Relaxed surfaces of Sc3ZnO (Pm-3m)

Miller indices refer to the conventional cell with roughly a = 4.4 Å. A slab's termination, or an adsorbate's site, needn't be the most stable one. Unless it was free, the lattice is the bulk crystal's, which may come from another functional.

A (100) slab (4 O, 12 Sc and 4 Zn atoms), relaxed in r2SCAN with the first 10 atoms held:
20
Lattice="4.3459 0 0 0 4.3459 0 0 0 30.1107" pbc="T T F"
Zn 0 0 11.796
Sc 2.173 2.173 11.796
Sc 2.173 0 13.969
Sc 0 2.173 13.969
O 2.173 2.173 13.969
Zn 0 0 16.142
Sc 2.173 2.173 16.142
Sc 2.173 0 18.315
Sc 0 2.173 18.315
O 2.173 2.173 18.315
Sc 2.173 2.173 7.41
Zn 0 0 7.765
Sc 2.173 0 9.596
Sc 0 2.173 9.596
O 2.173 2.173 9.623
Zn 0 0 20.513
Sc 2.173 2.173 20.484
Sc 2.173 0 22.665
Sc 0 2.173 22.665
O 2.173 2.173 22.706

A (110) slab (5 O, 15 Sc and 5 Zn atoms), relaxed in r2SCAN:
25
Lattice="4.3459 0 0 0 6.1461 0 0 0 30.2651" pbc="T T F"
Sc 2.173 1.965 7.8
O 2.173 0.091 8.932
Sc 0 6.062 8.878
Zn 0 2.914 9.197
Sc 2.173 4.46 10.312
Sc 2.173 1.377 10.677
Sc 0 3.091 12.077
O 2.173 3.067 12.053
Zn 0 6.106 12.07
Sc 2.173 4.644 13.546
Sc 2.173 1.571 13.644
Zn 0 3.082 15.133
Sc 0 6.127 15.133
O 2.173 6.131 15.133
Sc 2.173 1.571 16.621
Sc 2.173 4.644 16.72
Sc 0 3.091 18.188
O 2.173 3.067 18.212
Zn 0 6.106 18.195
Sc 2.173 1.377 19.588
Sc 2.173 4.46 19.953
Zn 0 2.914 21.068
O 2.173 0.091 21.333
Sc 0 6.062 21.387
Sc 2.173 1.965 22.465

A (111) slab (12 O, 36 Sc and 12 Zn atoms), relaxed in r2SCAN:
60
Lattice="6.1461 0 0 0 10.6453 0 0 0 29.9547" pbc="T T F"
O 0 10.63 7.711
Sc 3.073 3.519 8.54
Sc 1.53 0.895 8.576
Sc 4.616 0.895 8.576
Sc 1.514 6.191 8.608
Sc 4.632 6.191 8.608
Sc 0 8.851 8.58
Zn 0 3.586 8.903
Zn 3.073 8.818 8.927
O 3.073 1.792 9.937
O 0 7.082 9.974
Sc 3.073 0 11.169
Sc 1.534 2.668 11.171
Sc 4.612 2.668 11.171
Sc 0 5.333 11.221
Zn 3.073 5.323 11.213
Sc 1.532 7.99 11.192
Sc 4.614 7.99 11.192
Zn 0 0.002 11.255
O 0 3.544 12.47
O 3.073 8.874 12.475
Sc 0 1.767 13.708
Zn 3.073 1.774 13.721
Sc 1.54 4.424 13.724
Sc 4.607 4.424 13.724
Zn 0 7.097 13.734
Sc 3.073 7.089 13.711
Sc 1.537 9.758 13.721
Sc 4.609 9.758 13.721
O 0 0 14.979
O 3.073 5.323 14.976
Sc 1.534 0.898 16.231
Sc 4.613 0.898 16.231
Zn 0 3.548 16.234
Sc 3.073 3.556 16.247
Sc 1.536 6.21 16.234
Sc 4.61 6.21 16.234
Sc 0 8.879 16.244
Zn 3.073 8.871 16.221
O 3.073 1.779 17.484
O 0 7.094 17.48
Zn 0 0 18.742
Zn 3.073 5.321 18.699
Sc 3.073 10.635 18.734
Sc 1.539 2.655 18.784
Sc 4.607 2.655 18.784
Sc 0 5.322 18.786
Sc 1.541 7.978 18.763
Sc 4.605 7.978 18.763
O 0 3.531 20.018
O 3.073 8.886 19.981
Zn 0 7.15 21.028
Zn 3.073 1.736 21.052
Sc 1.559 9.777 21.347
Sc 4.587 9.777 21.347
Sc 0 1.803 21.415
Sc 1.543 4.428 21.379
Sc 4.603 4.428 21.379
Sc 3.073 7.117 21.374
O 3.073 5.338 22.244

A (211) slab (12 O, 36 Sc and 12 Zn atoms), relaxed in r2SCAN:
60
Lattice="6.1461 0 0 0 15.0547 0 0 0 25.5453" pbc="T T F"
Sc 1.531 0.361 7.841
Sc 4.615 0.361 7.841
Sc 3.073 2.961 7.982
Zn 0 2.63 8.395
O 0 13.952 8.401
Sc 3.073 9.791 8.463
O 0 6.24 8.611
Zn 0 10.287 8.685
Sc 1.555 12.507 8.988
Sc 4.591 12.507 8.988
Sc 1.535 5.21 9.296
Sc 4.611 5.21 9.296
Sc 0 7.809 9.817
O 3.073 3.795 10.102
O 3.073 11.329 10.077
Zn 3.073 7.546 10.217
Zn 3.073 15.038 10.208
Sc 0 14.757 10.405
Sc 1.539 2.392 10.756
Sc 4.607 2.392 10.756
Sc 1.542 10.14 11.109
Sc 4.604 10.14 11.109
Sc 3.073 12.736 11.745
O 0 1.278 11.902
Zn 0 5.003 11.887
O 0 8.778 11.874
Zn 0 12.492 11.945
Sc 3.073 4.772 12.034
Sc 1.509 7.383 12.578
Sc 4.637 7.383 12.578
Sc 1.564 0.144 12.967
Sc 4.582 0.144 12.967
Sc 0 2.755 13.511
O 3.073 6.249 13.643
Zn 3.073 10.09 13.601
Zn 3.073 2.525 13.659
O 3.073 13.804 13.672
Sc 0 9.846 13.801
Sc 1.531 12.442 14.436
Sc 4.615 12.442 14.436
Sc 1.534 5.135 14.789
Sc 4.612 5.135 14.789
Sc 3.073 7.825 15.14
Zn 0 7.544 15.337
Zn 0 15.037 15.328
O 0 3.732 15.443
O 0 11.253 15.468
Sc 3.073 14.773 15.729
Sc 1.538 2.317 16.249
Sc 4.608 2.317 16.249
Sc 1.518 10.075 16.557
Sc 4.628 10.075 16.557
O 3.073 1.288 16.934
Zn 3.073 12.295 16.86
Zn 3.073 4.897 17.15
O 3.073 8.63 17.144
Sc 0 12.791 17.082
Sc 0 4.567 17.563
Sc 1.542 7.167 17.704
Sc 4.604 7.167 17.704
